Relaxed surfaces of FeBeSi (Fdd2)

Miller indices refer to the conventional cell with roughly a = 4.1 Å, b = 7.8 Å, c = 7.1 Å. A slab's termination, or an adsorbate's site, needn't be the most stable one. Unless it was free, the lattice is the bulk crystal's, which may come from another functional.

A (010) slab (8 Be, 8 Fe and 8 Si atoms), relaxed in r2SCAN:
24
Lattice="4.1231 0 0 -2.0431 3.5813 0 0 0 27.7474" pbc="T T F"
Si 0.004 1.197 7.005
Be 2.04 2.369 7.031
Fe 2.059 0 7.108
Be 3.062 0.635 8.999
Fe 1.039 1.796 9.022
Si -1.048 3 9.006
Be 0.986 0.628 10.957
Fe 3.097 1.796 10.962
Si 1.018 3.005 10.956
Fe 4.119 0.005 12.902
Si 2.039 1.213 12.902
Be -0.035 2.418 12.901
Fe 2.058 0.005 14.845
Si -0.022 1.213 14.845
Be 2.026 2.418 14.846
Be 3.047 0.628 16.79
Fe 1.035 1.796 16.786
Si -1.044 3.005 16.792
Be 1 0.635 18.749
Fe -1.023 1.796 18.725
Si 1.013 3 18.742
Fe 4.121 0 20.639
Si 2.065 1.197 20.743
Be -0.022 2.369 20.716

A (113) slab (12 Be, 12 Fe and 12 Si atoms), relaxed in r2SCAN with the first 12 atoms held:
36
Lattice="4.4049 0 0 -1.4845 6.5403 0 0 0 24.6443" pbc="T T F"
Be 3.431 1.68 11.055
Fe 0 3.888 11.098
Si 0.973 6.052 11.074
Si 1.229 2.016 11.572
Be 2.202 4.184 11.554
Fe -1.229 6.392 11.596
Be 0 5.156 13.048
Fe 2.458 0.823 13.091
Si 3.431 2.988 13.067
Be 0.256 1.119 13.546
Fe 1.229 3.327 13.589
Si 2.202 5.492 13.565
Si 1.966 5.578 7.135
Be 0.028 1.255 7.19
Fe 0.983 3.489 7.237
Be 3.213 3.715 7.464
Si 2.145 1.6 7.582
Fe -0.256 5.954 7.648
Fe 3.432 0.414 9.099
Si -0.014 2.603 9.087
Be 0.987 4.738 9.096
Be 1.224 0.71 9.554
Fe 2.203 2.905 9.626
Si 3.182 5.064 9.566
Be 2.435 2.114 15.068
Fe -0.967 4.31 15.073
Si 0.01 6.459 15.069
Si 0.234 2.435 15.523
Fe 3.692 0.259 15.582
Be 1.276 4.556 15.564
Fe 1.49 1.282 17.009
Be -1.045 5.565 17.024
Si 2.511 3.358 17.181
Fe 0.299 3.73 17.447
Be 3.723 1.473 17.486
Si 1.077 5.895 17.467

A (111) slab (20 Be, 20 Fe and 20 Si atoms), relaxed in r2SCAN with the first 30 atoms held:
60
Lattice="4.4049 0 0 1.9469 8.0131 0 0 0 30.4044" pbc="T T F"
Fe 2.714 1.425 11.42
Fe 3.687 5.431 11.42
Fe 4.916 3.011 12.233
Fe 5.889 7.018 12.233
Be 2.714 3.495 12.481
Be 3.687 7.501 12.481
Be 3.942 1.075 13.294
Be 4.916 5.081 13.294
Si 1.74 1.623 13.576
Si 2.714 5.63 13.576
Si 3.942 3.21 14.389
Si 4.916 7.216 14.389
Fe 1.74 3.764 14.673
Fe 2.714 7.77 14.673
Fe 2.969 1.344 15.486
Fe 3.942 5.35 15.486
Be 0.767 1.827 15.734
Be 1.74 5.834 15.734
Be 2.969 3.414 16.547
Be 3.942 7.42 16.547
Si 5.171 3.962 16.829
Si 6.145 7.969 16.829
Si 1.996 1.542 17.642
Si 2.969 5.549 17.642
Fe 4.198 2.096 17.926
Fe 5.171 6.103 17.926
Fe 1.996 3.683 18.739
Fe 2.969 7.689 18.739
Be 3.225 0.16 18.987
Be 4.198 4.166 18.987
Si 4.344 0.979 7.236
Si 2.42 2.606 7.991
Si 3.425 6.581 7.98
Fe 4.637 3.025 8.2
Fe 5.639 7.088 8.229
Fe 1.447 0.682 9.014
Fe 2.454 4.687 8.976
Be 4.696 5.139 9.11
Be 3.646 1.151 9.322
Be 1.458 2.734 10.076
Be 2.443 6.762 10.071
Si 3.669 3.321 10.323
Si 4.642 7.278 10.317
Si 1.478 4.886 11.112
Si 0.516 0.867 11.153
Be 1.022 1.748 19.778
Be 1.968 5.754 19.794
Si 3.231 2.31 20.09
Si 4.177 6.304 20.075
Si 1.06 3.85 20.942
Si 2.042 7.873 20.919
Fe 3.239 4.459 21.131
Fe 2.258 0.458 21.182
Fe 4.537 1.998 21.888
Fe 5.413 6.032 21.96
Be 2.388 2.401 22.351
Be 3.262 6.488 22.356
Be 5.313 7.966 22.877
Be 4.294 4.066 22.975
Si 2.103 4.584 23.273
